Relaxed structures from a DFT study of the Frank partial of vacancy type in AlP (F-43m)

They can include metastable forms and reference structures, such as a clean host or a free molecule. Learned potentials proposed many of the starting structures, and made any amorphous part.

A clean dipole's atoms and cell (154 Al and 154 P atoms), relaxed in r2SCAN:
308
Lattice="20.0766 -20.6157 -1.8132 19.7405 20.6157 1.8686 0 0 7.7474" pbc="T T T"
P 31.357 -6.474 -0.164
Al 9.758 -3.552 -0.068
Al 7.361 -6.432 0.041
Al 33.632 -5.692 -0.01
Al 29.96 -4.49 -0.03
P 7.47 -4.051 0.019
P 33.807 -3.28 0.018
Al 3.102 -2.895 0.022
Al 36.113 -2.574 0.039
P 23.226 -2.079 0.048
Al 25.487 -1.364 0.028
Al 12.202 -0.813 -0.037
P 3.357 -0.511 0.033
P 36.368 -0.185 0.034
P 18.054 -17.68 0.095
Al 20.34 -17.009 0.101
P 20.465 -14.631 0.095
P 13.793 -14.118 0.075
Al 22.729 -13.923 0.1
Al 16.068 -13.536 0.081
P 22.845 -11.548 0.094
P 16.165 -11.165 0.073
Al 25.095 -10.793 0.1
Al 18.441 -10.543 0.081
Al 11.732 -9.997 0.08
P 25.219 -8.423 0.092
P 18.539 -8.181 0.074
P 11.808 -7.626 0.088
Al 20.805 -7.502 0.07
Al 27.435 -7.539 0.102
Al 14.102 -7.068 0.095
P 27.653 -5.205 0.051
P 20.912 -5.141 0.068
P 14.192 -4.701 0.125
Al 23.178 -4.437 0.056
Al 16.495 -4.155 0.104
Al 18.834 -1.108 0.103
P 16.575 -1.812 0.151
Al 9.23 6.814 1.75
Al 30.9 -7.605 1.869
P 30.41 -3.105 1.86
Al 4.61 0.228 1.94
P 28.893 0.704 1.937
P 4.799 2.62 1.899
Al 7.096 3.33 1.87
P 31.153 3.615 1.949
P 7.1 5.751 1.872
P 26.83 7.13 1.936
P 20.141 7.531 1.927
Al 29.113 7.717 1.933
Al 22.411 8.21 1.929
P 9.385 9.177 1.881
P 29.175 10.086 1.928
P 22.457 10.581 1.913
Al 24.74 11.213 1.918
Al 17.998 11.568 1.932
P 24.817 13.588 1.903
P 18.079 13.948 1.875
Al 20.374 14.651 1.888
P 20.545 17.028 1.879
P 21.459 -17.85 2.034
Al 16.963 -16.822 2.029
P 23.842 -14.768 2.024
P 17.108 -14.434 2.023
Al 26.105 -14.028 2.023
Al 19.381 -13.779 2.027
P 26.201 -11.637 2.024
P 19.497 -11.405 2.024
P 12.813 -10.874 2.004
Al 21.76 -10.71 2.026
Al 28.384 -10.699 2.048
Al 15.1 -10.308 2.011
P 28.607 -8.355 1.993
P 21.856 -8.344 2.017
P 15.193 -7.949 2.005
Al 24.106 -7.615 2.01
P 8.434 -7.287 1.985
Al 17.477 -7.345 2.017
Al 10.717 -6.7 1.994
P 24.251 -5.262 1.999
P 17.582 -4.994 2.021
Al 26.5 -4.474 1.985
P 10.78 -4.281 1.985
Al 19.846 -4.312 2.011
Al 13.09 -3.805 2.048
P 4.205 -3.744 1.958
Al 6.513 -3.096 1.971
Al 32.707 -2.372 1.957
P 26.511 -2.159 1.974
P 19.916 -1.953 2.012
Al 22.167 -1.253 1.988
P 6.894 -0.691 1.961
P 32.995 0.028 1.953
Al 37.552 0.551 1.97
P 22.26 1.108 1.993
Al 24.509 1.793 1.978
Al 17.837 2.079 2.031
Al 33.422 4.12 1.957
P 24.524 4.156 1.958
P 17.914 4.444 1.955
Al 26.8 4.759 1.953
Al 13.388 4.869 2.013
Al 20.157 5.157 1.952
P 13.419 7.367 1.981
Al 15.648 8.412 1.962
P 15.718 10.804 1.975
P 13.059 -1.411 2.107
Al 15.44 -0.972 2.051
P 15.572 1.346 2.11
P 11.736 3.213 2.068
Al 11.603 9.932 2.051
Al 28.725 -1.545 2.574
Al 31.061 1.325 2.596
Al 10.228 3.853 3.657
P 31.36 -6.25 3.756
Al 29.97 -4.354 3.829
P 8.197 2.538 3.849
Al 3.679 3.464 3.848
P 10.146 6.217 3.813
P 21.478 13.818 3.829
P 14.688 14.112 3.773
Al 23.769 14.482 3.838
Al 16.982 14.81 3.802
P 17.147 17.188 3.794
Al 19.445 17.88 3.808
P 19.682 20.259 3.799
Al 11.73 -10.002 3.926
P 25.235 -8.42 3.923
P 11.808 -7.633 3.902
Al 27.458 -7.535 3.898
Al 14.11 -7.101 3.928
Al 7.367 -6.425 3.923
Al 33.664 -5.648 3.9
P 27.681 -5.191 3.9
P 14.218 -4.75 3.909
Al 23.166 -4.443 3.94
Al 16.507 -4.156 3.947
P 7.484 -4.04 3.926
P 33.829 -3.252 3.906
Al 3.101 -2.893 3.886
Al 36.131 -2.567 3.92
P 23.18 -2.088 3.94
P 16.589 -1.81 3.935
Al 25.433 -1.398 3.921
Al 18.847 -1.108 3.934
P 3.358 -0.507 3.854
P 36.399 -0.187 3.917
Al 1.137 0.385 3.854
Al 34.189 0.726 3.904
P 25.546 0.957 3.915
P 18.952 1.253 3.935
Al 27.842 1.536 3.898
Al 21.195 1.954 3.915
P 34.426 3.146 3.892
P 27.856 3.911 3.886
P 21.208 4.324 3.898
P 14.728 4.425 3.893
Al 30.134 4.516 3.884
Al 23.464 5.001 3.889
Al 16.9 5.267 3.904
P 30.175 6.877 3.876
Al 12.181 7.298 3.905
P 23.481 7.37 3.872
Al 32.473 7.375 3.881
P 16.825 7.63 3.861
Al 25.764 7.987 3.871
Al 19.08 8.377 3.865
P 25.817 10.36 3.858
P 19.122 10.746 3.854
Al 28.106 10.949 3.864
Al 21.395 11.441 3.852
Al 14.579 11.735 3.855
P 18.058 -17.68 3.965
Al 20.343 -17.009 3.967
P 20.47 -14.63 3.959
P 13.792 -14.117 3.954
Al 22.737 -13.927 3.956
Al 16.066 -13.532 3.96
P 22.856 -11.549 3.957
P 16.16 -11.159 3.959
Al 25.108 -10.794 3.956
Al 18.437 -10.544 3.962
P 18.533 -8.182 3.963
Al 20.798 -7.504 3.961
P 20.902 -5.145 3.956
Al 9.774 -3.535 4.027
Al 7.939 0.098 3.996
P 12.263 11.064 3.965
Al 14.663 2.13 4.144
Al 12.117 -0.581 4.181
P 9.897 -1.202 4.729
P 12.491 1.645 5.109
Al 28.735 -1.553 5.18
Al 31.061 1.331 5.188
Al 30.691 -7.659 5.543
P 11.539 3.62 5.542
P 13.522 7.353 5.747
P 15.718 10.806 5.744
P 18.079 13.95 5.744
P 20.544 17.03 5.747
Al 26.518 -4.496 5.844
P 4.162 -3.763 5.83
Al 6.443 -3.094 5.841
P 30.422 -3.135 5.824
Al 32.707 -2.361 5.831
P 26.539 -2.176 5.846
P 6.626 -0.667 5.833
P 32.987 0.037 5.85
Al 4.462 0.266 5.819
P 28.901 0.691 5.847
Al 24.484 1.793 5.84
P 4.789 2.642 5.801
Al 7.103 3.358 5.816
P 31.152 3.621 5.822
Al 33.423 4.12 5.823
P 24.519 4.156 5.824
Al 26.796 4.758 5.815
Al 13.534 4.984 5.794
Al 20.167 5.174 5.842
P 7.089 5.768 5.808
P 26.829 7.129 5.809
P 20.14 7.544 5.818
Al 29.112 7.713 5.817
Al 22.412 8.216 5.81
Al 15.697 8.417 5.771
P 9.412 9.189 5.805
P 29.173 10.082 5.803
P 22.461 10.586 5.795
Al 24.743 11.217 5.794
Al 17.997 11.57 5.771
P 24.822 13.593 5.779
Al 20.373 14.652 5.761
P 21.438 -17.854 5.91
Al 16.974 -16.816 5.901
P 23.796 -14.771 5.907
P 17.12 -14.431 5.894
Al 26.037 -14.021 5.904
Al 19.394 -13.779 5.899
P 26.169 -11.631 5.912
P 19.51 -11.406 5.895
P 12.796 -10.854 5.879
Al 21.773 -10.712 5.896
Al 28.33 -10.638 5.871
Al 15.086 -10.289 5.891
P 21.89 -8.346 5.887
P 28.427 -8.294 5.884
P 15.165 -7.918 5.892
Al 24.152 -7.622 5.878
P 8.434 -7.31 5.858
Al 17.456 -7.332 5.893
Al 10.748 -6.847 5.865
P 24.266 -5.269 5.868
P 17.553 -4.976 5.9
P 10.892 -4.513 5.856
Al 19.824 -4.301 5.889
Al 13.186 -3.965 5.866
P 19.869 -1.939 5.894
P 13.373 -1.64 5.869
Al 22.133 -1.248 5.877
Al 15.629 -1.001 5.918
Al 37.571 0.55 5.855
P 22.222 1.114 5.866
Al 17.992 2.094 5.908
P 17.931 4.459 5.862
Al 9.22 6.831 5.88
P 15.815 1.321 5.994
Al 11.206 10.746 6.142
P 9.913 -1.229 7.016
P 12.427 1.442 7.327
P 14.653 13.977 7.646
Al 7.948 0.081 7.669
P 8.329 2.484 7.711
Al 10.7 3.259 7.738
Al 3.646 3.461 7.725
P 10.519 6.076 7.675
P 23.485 7.364 7.745
Al 12.298 7.685 7.68
Al 25.763 7.982 7.744
Al 19.037 8.375 7.748
P 25.812 10.352 7.732
P 19.081 10.747 7.727
Al 28.097 10.938 7.737
Al 21.369 11.431 7.725
Al 14.673 11.534 7.733
P 21.466 13.807 7.702
Al 23.755 14.467 7.711
Al 16.952 14.762 7.678
P 17.136 17.155 7.673
Al 19.443 17.869 7.684
P 19.709 20.252 7.675
Al 1.136 0.382 7.756
Al 34.165 0.775 7.774
P 25.549 0.979 7.776
Al 27.843 1.534 7.762
Al 21.199 1.952 7.821
P 34.433 3.173 7.765
P 27.836 3.902 7.757
P 21.224 4.319 7.774
P 14.619 4.451 7.798
Al 30.112 4.46 7.759
Al 23.476 4.996 7.765
Al 16.824 5.277 7.78
P 30.176 6.838 7.751
Al 32.465 7.382 7.755
P 16.755 7.649 7.753
P 12.735 10.064 7.793
P 18.957 1.25 7.871
Al 14.617 2.111 7.858

A clean dipole's atoms and cell (156 Al and 156 P atoms), relaxed in r2SCAN:
312
Lattice="21.1881 -20.5208 -1.896 19.1923 20.5208 1.9359 0 0 7.7474" pbc="T T T"
P 17.653 -1.96 -0.081
P 24.174 -1.97 -0.082
Al 19.853 -1.189 -0.07
P 19.921 -8.277 0.015
P 26.708 -7.982 0.042
P 13.153 -7.893 0.007
Al 22.16 -7.488 0.02
Al 15.451 -7.35 0.007
P 22.134 -5.133 -0.018
P 15.455 -5.011 -0.047
P 28.942 -4.482 0.014
Al 17.698 -4.307 -0.04
Al 24.341 -4.294 -0.012
Al 11.036 -3.772 -0.026
P 19.857 -17.734 0.13
Al 22.148 -16.957 0.128
P 22.169 -14.57 0.095
P 15.31 -14.476 0.098
Al 17.599 -13.769 0.089
Al 24.427 -13.74 0.094
P 17.641 -11.388 0.055
P 24.453 -11.345 0.063
Al 19.906 -10.644 0.052
Al 26.656 -10.372 0.071
Al 13.167 -10.258 0.052
P 33.282 -7.042 0.109
Al 28.862 -6.863 0.055
Al 8.676 -6.535 0.117
Al 4.246 -2.862 0.112
Al 2.051 0.386 0.124
P 8.705 -4.138 0.173
P 35.524 -3.65 0.15
Al 31.046 -3.216 0.176
P 4.306 -0.439 0.154
P 37.836 -0.398 0.18
Al 35.584 0.4 0.215
P 31.222 -0.767 0.345
Al 8.765 0.333 0.46
P 10.832 -0.408 1.426
Al 29.203 -0.021 1.405
P 14.379 -1.856 1.819
P 27.537 -1.645 1.819
P 22.98 1.148 1.83
P 16.566 1.204 1.789
Al 18.749 1.989 1.832
Al 25.137 1.959 1.777
Al 27.659 4.693 1.849
P 16.551 -8.184 1.946
Al 18.807 -7.475 1.946
P 18.792 -5.121 1.903
P 25.531 -4.948 1.933
P 12.095 -4.704 1.884
Al 21.017 -4.353 1.913
Al 14.386 -4.177 1.885
Al 27.711 -3.955 1.932
P 20.926 -2.002 1.862
Al 23.104 -1.19 1.853
Al 16.598 -1.137 1.856
Al 12.111 1.628 1.946
P 18.763 4.343 1.898
P 25.349 4.259 1.863
Al 14.315 4.971 1.914
Al 20.973 5.118 1.888
P 27.731 7.026 1.927
P 14.306 7.331 1.947
P 20.987 7.47 1.927
Al 9.809 7.595 1.936
Al 16.517 8.22 1.938
Al 23.236 8.177 1.925
P 9.88 9.978 1.947
P 18.74 -14.567 2.03
P 25.581 -14.511 2.037
Al 21.015 -13.796 2.027
Al 14.245 -13.538 2.028
P 21.047 -11.418 1.994
P 14.255 -11.153 1.996
P 27.815 -11.108 2.006
Al 23.296 -10.597 1.994
Al 16.541 -10.542 1.987
Al 29.929 -9.92 2.004
P 23.316 -8.222 1.962
P 9.751 -7.47 2.046
P 30.011 -7.53 1.994
Al 25.527 -7.307 1.969
Al 12.07 -7.045 1.955
P 5.329 -3.754 2.045
P 5.58 2.798 2.045
P 32.108 2.857 2.047
Al 7.788 3.845 1.976
P 12.148 3.998 1.961
P 7.744 6.292 1.976
Al 30.074 7.351 2.018
P 30.06 9.746 2.023
P 23.263 10.527 1.966
P 16.537 10.591 1.97
Al 12.032 11.082 1.971
Al 25.556 11.1 1.978
Al 18.78 11.406 1.97
P 25.565 13.474 2.012
P 18.821 13.782 2.003
Al 14.292 14.467 2.008
Al 21.089 14.542 2.007
P 21.15 16.926 2.036
Al 16.593 17.723 2.042
P 23.315 -17.734 2.07
Al 18.69 -16.951 2.063
Al 32.129 -6.353 2.053
P 32.19 -3.929 2.105
Al 7.621 -3.129 2.081
Al 34.376 -2.877 2.093
P 0.889 -0.393 2.07
Al 5.401 0.347 2.14
Al 39.003 0.393 2.107
Al 34.419 3.626 2.063
P 34.46 -0.441 2.168
Al 32.21 0.324 2.246
P 7.539 -0.664 2.251
P 10.934 -1.438 3.432
Al 28.414 1.594 3.417
Al 10.954 -3.807 3.748
P 26.15 1.204 3.702
P 15.463 -5.01 3.825
Al 17.705 -4.307 3.835
P 17.69 -1.96 3.773
P 24.17 -1.97 3.796
Al 19.876 -1.179 3.794
Al 13.308 -1.088 3.764
Al 26.317 -1.09 3.756
P 13.493 1.177 3.76
P 19.772 1.174 3.781
Al 15.632 1.986 3.778
Al 21.95 1.967 3.765
P 28.751 3.851 3.778
P 15.482 4.316 3.846
P 22.045 4.312 3.819
Al 24.273 5.041 3.806
Al 17.675 5.138 3.838
P 17.64 -11.388 3.929
P 24.452 -11.343 3.934
Al 19.906 -10.644 3.926
Al 26.656 -10.373 3.932
Al 13.169 -10.264 3.935
P 19.92 -8.277 3.89
P 26.708 -7.982 3.908
P 13.161 -7.9 3.9
Al 22.16 -7.488 3.894
Al 15.456 -7.349 3.877
Al 28.86 -6.859 3.92
P 22.134 -5.134 3.856
P 28.941 -4.479 3.883
Al 24.341 -4.294 3.863
Al 11.04 4.797 3.866
Al 6.593 6.995 3.932
P 10.996 7.111 3.884
P 24.326 7.37 3.857
P 17.655 7.49 3.872
Al 26.631 7.874 3.867
Al 13.181 8.064 3.883
Al 19.886 8.267 3.868
P 26.646 10.226 3.913
P 13.197 10.426 3.908
P 19.904 10.629 3.903
Al 15.405 11.346 3.91
Al 22.164 11.351 3.907
P 15.443 13.728 3.942
P 22.197 13.721 3.941
Al 17.69 14.562 3.944
P 19.855 -17.732 4.004
Al 22.146 -16.955 4.002
P 22.168 -14.569 3.968
P 15.31 -14.475 3.969
Al 17.599 -13.769 3.963
Al 24.425 -13.738 3.968
P 33.283 -7.047 3.988
Al 8.659 -6.533 3.985
P 8.64 -4.124 4.023
P 35.524 -3.651 4.024
Al 31.046 -3.216 4.047
Al 4.252 -2.864 3.995
P 37.84 -0.398 4.048
Al 2.032 0.387 4.026
P 10.219 1.687 4.018
P 35.583 2.811 4.007
P 9.028 3.518 4.002
Al 4.408 3.598 3.971
Al 31.104 3.955 3.954
P 31.158 6.386 3.966
Al 28.965 10.665 3.961
Al 24.484 14.368 3.95
P 17.743 16.945 3.975
Al 20.02 17.733 3.978
P 4.277 -0.443 4.079
Al 35.586 0.399 4.085
P 31.223 -0.767 4.219
Al 8.947 -0.239 4.165
Al 29.205 -0.024 5.282
Al 12.167 1.881 5.52
P 14.45 -1.894 5.647
Al 25.132 1.96 5.645
P 12.051 -4.628 5.729
P 20.916 -2 5.742
P 27.54 -1.649 5.693
Al 23.097 -1.189 5.731
Al 16.644 -1.141 5.698
P 22.973 1.149 5.693
P 16.597 1.197 5.746
Al 18.768 1.992 5.742
P 25.349 4.259 5.737
Al 27.658 4.693 5.722
P 16.55 -8.181 5.822
P 23.318 -8.223 5.836
Al 18.806 -7.474 5.821
Al 25.532 -7.313 5.843
Al 12.059 -6.991 5.816
P 18.793 -5.119 5.779
P 25.533 -4.953 5.807
Al 21.017 -4.35 5.786
Al 14.372 -4.201 5.755
Al 27.714 -3.96 5.807
P 12.177 4.173 5.796
P 18.761 4.346 5.771
Al 14.365 5.033 5.794
Al 20.972 5.119 5.762
P 27.73 7.026 5.801
P 14.322 7.377 5.818
P 20.985 7.471 5.8
Al 16.531 8.241 5.816
Al 23.234 8.176 5.799
P 9.885 9.963 5.847
P 23.259 10.525 5.84
P 16.544 10.606 5.844
Al 18.786 11.413 5.846
P 23.317 -17.734 5.941
Al 18.689 -16.95 5.938
P 18.741 -14.567 5.904
P 25.579 -14.511 5.908
Al 21.016 -13.796 5.901
Al 14.246 -13.543 5.903
Al 27.759 -13.478 5.907
P 21.049 -11.418 5.868
P 14.258 -11.161 5.872
P 27.802 -11.074 5.879
Al 23.299 -10.597 5.868
Al 16.541 -10.54 5.861
Al 29.916 -9.888 5.871
P 9.75 -7.46 5.912
P 30.004 -7.507 5.864
Al 32.128 -6.343 5.925
P 5.366 -3.734 5.927
P 5.586 2.791 5.908
P 32.109 2.857 5.92
Al 34.419 3.626 5.935
P 7.744 6.289 5.895
Al 30.074 7.349 5.893
Al 9.818 7.574 5.859
P 30.062 9.743 5.897
Al 12.033 11.075 5.856
Al 25.553 11.095 5.853
P 25.554 13.468 5.884
P 18.824 13.787 5.878
Al 14.292 14.465 5.884
Al 21.092 14.543 5.883
P 21.155 16.927 5.914
Al 16.593 17.723 5.915
P 32.189 -3.923 5.978
Al 7.677 -3.124 6.028
Al 34.378 -2.874 5.966
P 0.861 -0.398 5.95
P 34.464 -0.439 6.041
Al 5.534 0.333 5.984
Al 38.987 0.395 5.984
Al 7.771 3.839 5.998
Al 32.213 0.323 6.119
P 7.765 -0.654 6.184
P 11.195 -1.497 7.32
Al 28.407 1.594 7.288
Al 26.319 -1.088 7.627
Al 13.436 -1.045 7.558
P 26.142 1.205 7.573
P 13.226 1.271 7.569
Al 15.435 2.003 7.623
Al 21.976 1.966 7.643
P 19.809 1.164 7.663
P 28.75 3.849 7.651
P 15.483 4.331 7.723
P 22.047 4.312 7.692
Al 24.275 5.042 7.68
Al 17.681 5.136 7.716
P 24.328 7.372 7.73
P 17.66 7.49 7.747
Al 26.633 7.877 7.741
Al 19.889 8.27 7.743
Al 4.412 3.592 7.843
Al 31.103 3.954 7.827
Al 10.97 4.499 7.778
P 31.158 6.384 7.84
P 10.969 6.901 7.777
Al 13.135 7.988 7.765
P 26.649 10.23 7.786
P 13.182 10.372 7.786
P 19.909 10.632 7.778
Al 28.969 10.673 7.831
Al 15.39 11.323 7.786
Al 22.169 11.357 7.781
P 15.435 13.712 7.817
P 22.208 13.729 7.816
Al 24.496 14.381 7.827
Al 17.683 14.553 7.818
P 17.735 16.938 7.848
P 35.582 2.812 7.881
P 8.982 2.944 7.866
Al 20.01 17.728 7.851

A clean dipole's atoms and cell (156 Al and 156 P atoms), relaxed in r2SCAN:
312
Lattice="21.2434 -20.5139 -1.8286 19.1661 20.5139 1.8767 0 0 7.7474" pbc="T T T"
P 24.204 -1.965 -0.082
P 22.168 -5.13 0.006
P 28.974 -4.48 0.025
Al 17.741 -4.308 0.017
Al 24.373 -4.288 0.003
P 17.696 -1.963 -0.03
Al 19.892 -1.184 -0.049
P 22.202 -14.562 0.142
Al 17.633 -13.767 0.146
Al 24.459 -13.728 0.129
P 17.674 -11.387 0.113
P 24.486 -11.334 0.097
Al 19.94 -10.643 0.1
Al 26.69 -10.36 0.091
Al 13.197 -10.256 0.145
P 19.956 -8.277 0.062
P 26.74 -7.971 0.062
Al 22.194 -7.484 0.052
Al 15.486 -7.356 0.089
P 33.32 -7.048 0.126
Al 28.898 -6.862 0.07
Al 8.695 -6.514 0.142
P 15.499 -5.018 0.058
Al 11.05 -3.836 0.075
Al 4.254 -2.848 0.138
Al 2.042 0.389 0.13
P 19.89 -17.729 0.188
Al 22.179 -16.949 0.179
P 15.342 -14.472 0.155
P 13.186 -7.89 0.152
P 8.713 -4.106 0.181
P 35.555 -3.655 0.164
Al 31.078 -3.22 0.188
P 4.303 -0.426 0.171
P 37.853 -0.402 0.188
Al 35.601 0.395 0.221
P 31.244 -0.769 0.349
Al 8.676 0.447 0.339
P 10.684 -0.408 1.054
Al 29.225 -0.016 1.399
P 16.586 1.196 1.745
P 27.563 -1.641 1.819
P 23.001 1.154 1.809
Al 12.031 1.528 1.772
Al 18.766 1.985 1.805
Al 25.157 1.965 1.761
P 25.357 4.266 1.844
Al 27.667 4.701 1.834
P 18.837 -5.127 1.95
P 25.561 -4.94 1.949
Al 21.058 -4.352 1.94
Al 27.742 -3.951 1.942
P 20.977 -2.003 1.87
P 14.347 -1.85 1.913
Al 23.146 -1.182 1.855
Al 16.592 -1.139 1.886
Al 7.746 3.871 1.923
P 12.129 3.925 1.883
P 18.765 4.339 1.865
Al 14.29 4.931 1.861
Al 20.974 5.118 1.861
P 7.718 6.31 1.932
P 27.733 7.035 1.91
P 14.293 7.299 1.897
P 20.985 7.471 1.895
Al 9.796 7.586 1.885
Al 16.502 8.202 1.898
Al 23.234 8.181 1.899
P 9.865 9.969 1.898
P 23.259 10.532 1.937
P 16.525 10.575 1.927
Al 12.019 11.067 1.922
Al 18.768 11.398 1.932
P 21.08 -11.413 2.041
P 27.845 -11.087 2.027
Al 23.329 -10.589 2.029
Al 29.968 -9.918 2.021
P 16.592 -8.192 2.018
P 23.349 -8.215 1.995
Al 18.846 -7.479 1.997
P 30.047 -7.528 2.01
Al 25.56 -7.299 1.991
Al 14.398 -4.17 1.971
P 5.551 2.808 2.02
P 32.118 2.856 2.043
Al 30.077 7.357 2.007
P 30.061 9.754 2.007
Al 25.553 11.109 1.956
P 25.559 13.484 1.984
P 18.808 13.775 1.961
Al 14.274 14.454 1.96
Al 21.076 14.54 1.97
P 21.132 16.925 1.993
Al 16.567 17.713 1.991
P 23.341 -17.724 2.121
Al 18.725 -16.946 2.122
P 18.773 -14.563 2.087
P 25.611 -14.496 2.071
Al 21.049 -13.791 2.075
Al 14.279 -13.544 2.09
P 14.293 -11.165 2.069
Al 16.577 -10.548 2.05
P 9.778 -7.438 2.079
Al 12.083 -6.954 2.075
Al 32.167 -6.358 2.07
P 12.072 -4.568 2.101
P 32.222 -3.934 2.117
P 5.367 -3.726 2.069
Al 7.664 -3.061 2.085
Al 34.407 -2.882 2.107
P 0.869 -0.394 2.068
Al 39.015 0.391 2.114
Al 34.428 3.623 2.062
P 7.59 -0.606 2.242
P 34.481 -0.445 2.176
Al 32.231 0.322 2.249
Al 5.415 0.353 2.161
Al 28.432 1.6 3.408
P 13.463 1.165 3.617
P 26.168 1.208 3.688
Al 15.612 1.965 3.715
Al 21.974 1.972 3.744
P 17.739 -1.967 3.771
P 24.199 -1.965 3.803
Al 19.919 -1.177 3.79
Al 26.346 -1.085 3.757
P 19.799 1.174 3.752
P 28.759 3.858 3.764
P 15.47 4.297 3.799
P 22.053 4.318 3.793
Al 11.031 4.753 3.791
Al 24.281 5.048 3.786
Al 17.665 5.127 3.801
P 10.988 7.074 3.824
P 24.33 7.379 3.832
P 17.648 7.48 3.833
Al 26.636 7.887 3.849
Al 13.169 8.04 3.832
Al 19.879 8.264 3.834
P 19.954 -8.275 3.941
P 26.74 -7.971 3.929
Al 22.194 -7.484 3.929
Al 15.49 -7.356 3.944
Al 28.896 -6.858 3.936
P 22.168 -5.13 3.886
P 15.499 -5.019 3.89
P 28.972 -4.477 3.894
Al 17.742 -4.312 3.875
Al 24.373 -4.288 3.881
Al 13.346 -1.081 3.938
P 10.219 1.664 3.945
P 9.005 3.488 3.927
Al 4.375 3.607 3.94
Al 31.112 3.957 3.947
Al 6.563 7.014 3.882
P 26.65 10.242 3.891
P 13.185 10.405 3.859
P 19.898 10.627 3.866
Al 28.971 10.682 3.942
Al 15.391 11.331 3.865
Al 22.158 11.356 3.875
P 15.426 13.714 3.894
P 22.195 13.728 3.904
Al 24.483 14.387 3.922
Al 17.672 14.551 3.899
P 17.718 16.935 3.925
Al 19.992 17.726 3.93
P 22.201 -14.562 4.015
P 15.342 -14.471 4.034
Al 17.633 -13.767 4.021
Al 24.458 -13.727 4.004
P 17.674 -11.387 3.993
P 24.485 -11.333 3.968
Al 19.94 -10.642 3.976
Al 26.688 -10.36 3.956
Al 13.199 -10.264 3.994
P 13.193 -7.902 3.973
P 33.322 -7.055 4.005
Al 8.691 -6.492 4.01
P 8.684 -4.069 4.038
P 35.556 -3.657 4.039
Al 4.255 -2.857 4.008
Al 2.008 0.391 4.019
P 35.592 2.809 4.008
P 31.162 6.389 3.956
P 19.889 -17.728 4.063
Al 22.179 -16.947 4.055
Al 11.021 -3.759 4.13
Al 31.077 -3.218 4.059
P 4.246 -0.439 4.073
P 37.859 -0.401 4.059
Al 35.604 0.396 4.093
P 31.245 -0.769 4.222
Al 8.986 -0.258 4.205
P 11.098 -1.459 4.816
Al 29.228 -0.016 5.274
Al 12.189 1.876 5.411
Al 25.151 1.963 5.631
P 14.604 -1.933 5.709
P 27.571 -1.644 5.693
Al 23.12 -1.184 5.734
Al 16.762 -1.145 5.72
P 16.62 1.188 5.679
P 22.992 1.153 5.676
Al 18.786 1.995 5.703
P 12.163 4.159 5.741
P 18.764 4.347 5.735
P 25.356 4.264 5.718
Al 27.665 4.699 5.707
Al 14.354 5.015 5.747
Al 20.975 5.122 5.733
P 18.822 -5.117 5.825
P 25.566 -4.944 5.823
Al 21.046 -4.346 5.814
Al 14.444 -4.235 5.848
Al 27.747 -3.955 5.817
P 20.938 -1.996 5.753
P 7.72 6.304 5.832
P 27.733 7.033 5.783
P 14.312 7.361 5.771
P 20.985 7.474 5.768
Al 9.809 7.558 5.798
Al 16.521 8.228 5.776
Al 23.235 8.183 5.772
P 9.872 9.949 5.793
P 23.26 10.535 5.809
P 16.533 10.595 5.801
Al 12.021 11.058 5.806
Al 25.554 11.111 5.829
Al 18.774 11.406 5.807
P 18.81 13.78 5.834
Al 14.275 14.451 5.836
Al 21.077 14.54 5.843
P 25.613 -14.498 5.942
Al 21.049 -13.792 5.949
Al 27.796 -13.469 5.924
P 21.083 -11.414 5.915
P 14.283 -11.142 5.946
P 27.837 -11.064 5.899
Al 23.332 -10.59 5.903
Al 16.571 -10.537 5.924
Al 29.958 -9.892 5.887
P 16.58 -8.177 5.893
P 23.353 -8.217 5.868
P 9.771 -7.45 5.944
Al 18.837 -7.472 5.872
P 30.041 -7.51 5.879
Al 25.565 -7.303 5.865
Al 12.108 -7.094 5.932
Al 32.166 -6.349 5.941
P 12.153 -4.776 5.939
P 5.361 -3.727 5.949
P 5.548 2.805 5.874
P 32.118 2.856 5.917
Al 34.428 3.623 5.938
Al 7.731 3.863 5.917
Al 30.076 7.354 5.881
P 30.061 9.75 5.882
P 25.559 13.488 5.858
P 21.132 16.923 5.866
Al 16.567 17.713 5.865
P 23.349 -17.725 5.994
Al 18.724 -16.947 5.996
P 18.774 -14.564 5.961
Al 14.277 -13.529 5.965
P 32.22 -3.928 5.99
Al 7.662 -3.103 6.028
Al 34.407 -2.88 5.98
P 0.853 -0.397 5.954
P 34.483 -0.443 6.048
Al 5.476 0.352 5.971
Al 39.006 0.393 5.994
P 7.681 -0.628 6.147
Al 32.232 0.321 6.123
P 11.371 -1.627 7.111
Al 28.429 1.601 7.281
P 13.275 1.25 7.464
Al 26.348 -1.083 7.624
Al 13.581 -1.04 7.576
P 19.822 1.167 7.633
P 26.164 1.21 7.559
Al 15.474 1.99 7.561
Al 21.989 1.97 7.623
P 28.76 3.859 7.638
P 15.483 4.318 7.675
P 22.051 4.316 7.667
Al 10.943 4.488 7.719
Al 24.278 5.046 7.66
Al 17.679 5.129 7.68
P 10.953 6.889 7.722
P 24.326 7.376 7.705
P 17.654 7.483 7.708
Al 26.632 7.88 7.722
Al 13.123 7.97 7.717
Al 19.883 8.267 7.71
P 13.17 10.356 7.738
P 19.901 10.629 7.741
Al 15.377 11.31 7.742
Al 22.161 11.357 7.75
P 8.908 3.008 7.792
Al 4.386 3.599 7.818
Al 31.113 3.958 7.821
P 31.163 6.391 7.83
P 26.641 10.233 7.764
Al 28.958 10.675 7.812
P 15.42 13.699 7.77
P 22.195 13.728 7.779
Al 24.482 14.385 7.797
Al 17.667 14.544 7.774
P 17.714 16.93 7.799
Al 19.989 17.723 7.804
P 35.592 2.807 7.882
